Relaxed surfaces of AlTi2V2N3 (P63/mmc)

Miller indices refer to the conventional cell with roughly a = 3.0 Å, c = 22.8 Å. A slab's termination, or an adsorbate's site, needn't be the most stable one. Unless it was free, the lattice is the bulk crystal's, which may come from another functional.

A (10-10) slab (8 Al, 24 N, 16 Ti and 16 V atoms, net moment 4.4 μB), relaxed in r2SCAN:
64
Lattice="2.9473 0 0 0 22.8951 0 0 0 29.1975" pbc="T T F"
Al 1.474 17.171 7.712
V 0 15.027 8.556
V 0 19.316 8.556
N 1.474 13.811 9.056
N 1.474 20.531 9.056
Ti 0 12.709 10.009
Ti 0 21.634 10.009
Al 0 17.171 10.111
N 1.474 0.044 10.748
N 1.474 11.404 10.748
V 1.474 14.993 10.833
V 1.474 19.35 10.833
N 0 13.864 11.632
N 0 20.478 11.632
Ti 0 1.213 11.701
Ti 0 10.234 11.701
N 1.474 2.508 12.4
N 1.474 8.939 12.4
Ti 1.474 12.704 12.522
Ti 1.474 21.639 12.522
Al 1.474 17.171 12.551
N 0 0.018 13.307
N 0 11.429 13.307
V 0 15.006 13.299
V 0 19.337 13.299
V 0 3.45 13.351
V 0 7.998 13.351
Al 1.474 5.724 14.092
Ti 1.474 1.26 14.167
Ti 1.474 10.188 14.167
N 1.474 13.928 14.182
N 1.474 20.415 14.182
N 0 2.48 15.015
N 0 8.967 15.015
Ti 0 12.707 15.03
Ti 0 21.635 15.03
Al 0 17.171 15.106
V 1.474 14.898 15.846
V 1.474 19.445 15.846
V 1.474 3.558 15.899
V 1.474 7.89 15.899
N 1.474 11.466 15.891
N 1.474 22.877 15.891
Al 0 5.724 16.647
Ti 0 1.256 16.676
Ti 0 10.191 16.676
N 0 13.956 16.797
N 0 20.387 16.797
Ti 1.474 12.661 17.497
Ti 1.474 21.682 17.497
N 1.474 2.417 17.565
N 1.474 9.031 17.565
V 0 3.545 18.365
V 0 7.902 18.365
N 0 11.491 18.45
N 0 22.852 18.45
Al 1.474 5.724 19.087
Ti 1.474 1.261 19.189
Ti 1.474 10.186 19.189
N 0 2.364 20.141
N 0 9.084 20.141
V 1.474 3.579 20.641
V 1.474 7.869 20.641
Al 0 5.724 21.486

A (10-11) slab (20 Al, 60 N, 40 Ti and 40 V atoms), relaxed in r2SCAN with the first 106 atoms held:
160
Lattice="5.8918 0 0 1.4744 23.0369 0 0 0 31.779" pbc="T T F"
Ti 1.465 11.607 11.918
Ti 4.411 11.607 11.918
N 2.947 19.359 11.931
N 5.893 19.359 11.931
V 2.94 6.725 12.23
V 5.886 6.725 12.23
Ti 1.469 0.041 12.343
Ti 4.415 0.041 12.343
Al 1.486 16.028 12.423
Al 4.432 16.028 12.423
N 2.94 10.246 12.623
N 5.886 10.246 12.623
Al 1.448 4.465 12.824
Al 4.394 4.465 12.824
Ti 1.465 20.451 12.903
Ti 4.411 20.451 12.903
V 2.941 13.768 13.016
V 5.887 13.768 13.016
N 2.933 1.133 13.316
N 5.879 1.133 13.316
Ti 1.469 8.885 13.329
Ti 4.415 8.885 13.329
V 2.941 18.102 13.499
V 5.887 18.102 13.499
N 1.473 12.604 13.746
N 4.419 12.604 13.746
N 2.94 21.623 13.891
N 5.886 21.623 13.891
N 2.933 7.606 14.037
N 5.879 7.606 14.037
V 1.465 2.108 14.284
V 4.411 2.108 14.284
Ti 2.937 11.324 14.454
Ti 5.883 11.324 14.454
N 1.473 19.077 14.467
N 4.419 19.077 14.467
V 1.465 6.442 14.767
V 4.411 6.442 14.767
Ti 1.469 22.795 14.88
Ti 4.415 22.795 14.88
Al 2.958 15.745 14.959
Al 5.904 15.745 14.959
N 1.466 9.964 15.16
N 4.412 9.964 15.16
Al 2.92 4.182 15.36
Al 5.866 4.182 15.36
Ti 2.937 20.169 15.44
Ti 5.883 20.169 15.44
V 1.466 13.485 15.553
V 4.412 13.485 15.553
N 1.459 0.851 15.852
N 4.405 0.851 15.852
Ti 2.941 8.603 15.865
Ti 5.887 8.603 15.865
V 1.466 17.819 16.036
V 4.412 17.819 16.036
N 2.945 12.321 16.282
N 5.89 12.321 16.282
N 1.466 21.341 16.428
N 4.412 21.341 16.428
N 1.459 7.323 16.574
N 4.405 7.323 16.574
V 2.937 1.825 16.82
V 5.883 1.825 16.82
Ti 1.462 11.042 16.99
Ti 4.408 11.042 16.99
N 2.945 18.794 17.004
N 5.89 18.794 17.004
V 2.937 6.159 17.303
V 5.883 6.159 17.303
Ti 2.941 22.513 17.416
Ti 5.887 22.513 17.416
Al 1.484 15.462 17.495
Al 4.429 15.462 17.495
N 2.937 9.681 17.696
N 5.883 9.681 17.696
Al 1.445 3.899 17.897
Al 4.391 3.899 17.897
Ti 1.462 19.886 17.976
Ti 4.408 19.886 17.976
V 2.938 13.202 18.089
V 5.884 13.202 18.089
N 2.93 0.568 18.388
N 5.876 0.568 18.388
Ti 1.467 8.32 18.402
Ti 4.412 8.32 18.402
V 2.938 17.536 18.572
V 5.884 17.536 18.572
N 1.47 12.038 18.818
N 4.416 12.038 18.818
N 2.937 21.058 18.964
N 5.883 21.058 18.964
N 2.93 7.041 19.11
N 5.876 7.041 19.11
V 1.462 1.543 19.356
V 4.408 1.543 19.356
Ti 2.934 10.759 19.526
Ti 5.88 10.759 19.526
N 1.47 18.511 19.54
N 4.416 18.511 19.54
V 1.462 5.877 19.839
V 4.408 5.877 19.839
Ti 1.467 22.23 19.952
Ti 4.412 22.23 19.952
N 1.463 9.398 20.232
N 4.409 9.398 20.232
Al 1.539 16.56 7.613
Al 4.485 16.56 7.613
V 3.025 14.324 8.207
V 5.971 14.324 8.207
N 1.517 13.073 8.633
N 4.463 13.073 8.633
V 3.025 18.61 8.683
V 5.971 18.61 8.683
Ti 2.952 11.871 9.441
Ti 5.898 11.871 9.441
N 1.516 19.733 9.382
N 4.462 19.733 9.382
N 1.474 10.478 10.05
N 4.42 10.478 10.05
Al 2.956 16.293 10.002
Al 5.902 16.293 10.002
Ti 2.95 20.73 10.435
Ti 5.896 20.73 10.435
V 1.444 14.044 10.529
V 4.389 14.044 10.529
Ti 2.939 9.218 10.884
Ti 5.885 9.218 10.884
V 1.448 18.37 11.01
V 4.393 18.37 11.01
N 2.944 12.854 11.195
N 5.89 12.854 11.195
N 1.476 21.987 11.301
N 4.422 21.987 11.301
N 1.461 7.844 11.418
N 4.407 7.844 11.418
Al 2.915 3.623 20.375
Al 5.861 3.623 20.375
Ti 2.94 19.688 20.425
Ti 5.886 19.688 20.425
N 1.46 0.26 20.936
N 4.405 0.26 20.936
Ti 2.929 8.035 20.857
Ti 5.875 8.035 20.857
N 1.459 20.716 21.53
N 4.404 20.716 21.53
N 1.421 6.86 21.705
N 4.367 6.86 21.705
V 2.964 1.299 21.872
V 5.91 1.299 21.872
V 2.857 5.617 22.175
V 5.803 5.617 22.175
Ti 2.92 21.933 22.4
Ti 5.866 21.933 22.4
Al 1.431 3.426 22.816
Al 4.377 3.426 22.816
N 4.343 22.912 23.475
N 7.289 22.912 23.475
V 1.341 1.025 24.112
V 4.286 1.025 24.112

A (10-12) slab (12 Al, 36 N, 24 Ti and 24 V atoms, net moment 1.1 μB), relaxed in r2SCAN:
96
Lattice="2.9473 0 0 0 23.4566 0 0 0 33.6708" pbc="T T F"
V 1.474 16.485 7.702
N 0 15.401 8.425
Al 1.474 18.98 8.714
V 0 21.209 9.201
N 1.474 22.494 9.443
Ti 1.474 14.526 9.604
V 0 16.941 9.922
Ti 0 0.328 10.134
N 1.474 1.761 10.566
N 0 13.411 10.573
N 1.474 16.005 10.943
Al 0 19.397 11.134
Ti 0 3.105 11.256
V 1.474 21.718 11.439
N 1.474 4.526 11.674
Ti 1.474 12.458 11.755
Ti 0 15.028 12.036
N 0 22.994 11.966
V 0 5.633 12.423
V 1.474 17.442 12.383
Ti 1.474 0.873 12.558
N 0 11.361 12.702
Al 1.474 7.939 12.771
N 0 2.275 13.087
N 1.474 13.96 13.091
N 0 16.556 13.426
Al 1.474 19.939 13.546
Ti 1.474 3.672 13.661
V 1.474 10.575 13.778
V 0 22.244 13.876
N 0 5.033 14.246
Ti 0 12.903 14.195
N 1.474 0.033 14.453
Ti 1.474 15.545 14.509
V 1.474 6.258 14.906
V 0 17.987 14.851
Ti 0 1.396 15.026
Al 0 8.578 15.135
N 1.474 11.885 15.262
N 1.474 2.786 15.602
N 0 14.517 15.605
N 1.474 17.095 15.899
Al 0 20.467 16.015
Ti 0 4.202 16.131
V 1.474 22.759 16.338
V 0 11.03 16.352
Ti 1.474 13.435 16.66
N 1.474 5.543 16.764
N 0 0.559 16.907
Ti 0 16.124 17.011
V 0 6.8 17.332
V 1.474 18.529 17.319
Ti 1.474 1.901 17.539
Al 1.474 9.092 17.655
N 0 12.464 17.772
N 0 3.317 18.069
N 1.474 15.042 18.066
N 0 17.674 18.409
Al 1.474 20.981 18.536
Ti 1.474 4.706 18.645
V 1.474 11.572 18.82
V 0 23.301 18.764
N 0 6.069 19.217
Ti 0 14.014 19.161
N 1.474 1.07 19.425
Ti 1.474 16.656 19.476
V 1.474 7.315 19.795
V 0 18.984 19.893
Ti 0 2.431 20.01
Al 0 9.621 20.124
N 1.474 13.003 20.245
N 1.474 3.827 20.584
N 0 15.599 20.579
Al 0 21.62 20.9
N 1.474 18.198 20.969
Ti 0 5.229 21.113
V 1.474 0.469 21.248
V 0 12.117 21.288
Ti 1.474 14.532 21.635
N 1.474 6.565 21.705
Ti 0 17.101 21.916
N 0 1.576 21.997
V 0 7.841 22.232
Ti 1.474 2.997 22.415
Al 1.474 10.162 22.537
N 0 13.555 22.728
N 0 4.341 23.104
N 1.474 16.148 23.097
Ti 1.474 5.775 23.537
V 1.474 12.618 23.749
Ti 0 15.033 24.067
N 0 7.065 24.228
V 1.474 8.35 24.47
Al 0 10.579 24.957
N 1.474 14.159 25.246
V 0 13.074 25.968

A (10-13) slab (20 Al, 60 N, 40 Ti and 40 V atoms), relaxed in r2SCAN with the first 78 atoms held:
160
Lattice="5.8918 0 0 -1.4687 24.1413 0 0 0 29.1372" pbc="T T F"
Ti 1.465 9.098 11.7
Ti 4.411 9.098 11.7
V -0.003 23.455 12.017
V 2.942 23.455 12.017
N -0.006 7.619 12.104
N 2.94 7.619 12.104
Ti -0.006 18.347 12.102
Ti 2.939 18.347 12.102
Ti 1.472 21.033 12.106
Ti 4.418 21.033 12.106
V 1.469 15.925 12.191
V 4.415 15.925 12.191
Ti 1.469 6.141 12.508
Ti 4.415 6.141 12.508
N -0.013 4.741 12.931
N 2.933 4.741 12.931
Al 1.486 13.314 13.122
Al 4.432 13.314 13.122
V -0.005 10.98 13.228
V 2.941 10.98 13.228
N 0.002 16.674 13.342
N 2.947 16.674 13.342
N 1.469 19.285 13.314
N 4.415 19.285 13.314
N -0.01 21.896 13.286
N 2.936 21.896 13.286
V 1.465 3.45 13.4
V 4.411 3.45 13.4
Al -0.026 1.115 13.505
Al 2.92 1.115 13.505
N 1.473 9.688 13.697
N 4.419 9.688 13.697
Ti -0.009 8.289 14.12
Ti 2.937 8.289 14.12
V 1.468 22.646 14.437
V 4.414 22.646 14.437
N 1.466 6.81 14.524
N 4.412 6.81 14.524
Ti 1.465 17.538 14.522
Ti 4.411 17.538 14.522
Ti -0.002 20.223 14.526
Ti 2.944 20.223 14.526
V -0.005 15.115 14.611
V 2.941 15.115 14.611
Ti -0.005 5.331 14.928
Ti 2.941 5.331 14.928
N 1.459 3.932 15.352
N 4.405 3.932 15.352
Al 0.012 12.505 15.543
Al 2.958 12.505 15.543
V 1.466 10.17 15.648
V 4.412 10.17 15.648
N -0.006 18.476 15.734
N 2.94 18.476 15.734
N 1.461 21.087 15.707
N 4.407 21.087 15.707
V -0.009 2.64 15.82
V 2.937 2.64 15.82
N 1.473 15.865 15.762
N 4.419 15.865 15.762
Al 1.445 0.306 15.926
Al 4.391 0.306 15.926
N -0.001 8.879 16.117
N 2.945 8.879 16.117
Ti 1.462 7.479 16.54
Ti 4.408 7.479 16.54
N -0.009 6.001 16.944
N 2.937 6.001 16.944
Ti -0.009 16.728 16.942
Ti 2.937 16.728 16.942
Ti 1.469 19.414 16.947
Ti 4.415 19.414 16.947
V -0.006 21.836 16.858
V 2.94 21.836 16.858
V 1.466 14.306 17.031
V 4.412 14.306 17.031
Ti 1.467 4.522 17.349
Ti 4.412 4.522 17.349
V 1.588 17.418 7.652
V 4.534 17.418 7.652
Al 1.494 14.803 8.427
Al 4.44 14.803 8.427
N 0.061 18.407 8.512
N 3.007 18.407 8.512
V 0.061 12.528 8.603
V 3.007 12.528 8.603
N 1.498 11.214 8.79
N 4.443 11.214 8.79
Ti -0.009 9.874 9.339
Ti 2.937 9.874 9.339
N 1.465 8.402 9.633
N 4.411 8.402 9.633
V -0.029 16.69 9.786
V 2.917 16.69 9.786
Ti 1.482 19.143 9.768
Ti 4.428 19.143 9.768
Ti 0.003 6.995 10.189
Ti 2.949 6.995 10.189
N 1.463 5.553 10.428
N 4.409 5.553 10.428
V 1.434 11.781 10.838
V 4.38 11.781 10.838
Al 0.006 14.102 10.77
Al 2.952 14.102 10.77
N 1.474 17.506 10.919
N 4.42 17.506 10.919
N -0.002 20.079 10.904
N 2.943 20.079 10.904
V -0.032 4.345 11.03
V 2.913 4.345 11.03
Al 1.433 2.025 11.136
Al 4.379 2.025 11.136
N 1.418 22.831 11.134
N 4.363 22.831 11.134
N -0.007 10.473 11.253
N 2.939 10.473 11.253
N -0.009 3.144 17.795
N 2.937 3.144 17.795
Al 1.459 11.608 17.91
Al 4.405 11.608 17.91
V 0.002 9.265 18.017
V 2.948 9.265 18.017
N -0.015 20.264 18.124
N 2.931 20.264 18.124
V 1.492 1.833 18.207
V 4.438 1.833 18.207
N -0.01 15.041 18.231
N 2.936 15.041 18.231
N 1.454 17.64 18.16
N 4.4 17.64 18.16
Al 1.455 23.639 18.3
Al 4.4 23.639 18.3
N 1.46 8.071 18.621
N 4.406 8.071 18.621
Ti -0.019 6.621 18.858
Ti 2.927 6.621 18.858
V 1.466 21.057 19.228
V 4.412 21.057 19.228
Ti 1.457 15.992 19.304
Ti 4.403 15.992 19.304
N 1.463 5.21 19.414
N 4.409 5.21 19.414
Ti -0.024 18.581 19.385
Ti 2.922 18.581 19.385
Ti -0.006 3.732 19.71
Ti 2.94 3.732 19.71
N 1.432 2.391 20.254
N 4.378 2.391 20.254
V 2.868 1.07 20.446
V 5.814 1.07 20.446
N 1.436 19.473 20.545
N 4.382 19.473 20.545
N -0.021 16.796 20.616
N 2.924 16.796 20.616
Al -0.036 22.887 20.654
Al 2.91 22.887 20.654
V -0.077 20.233 21.587
V 2.869 20.233 21.587
Ti 1.445 17.731 21.657
Ti 4.391 17.731 21.657
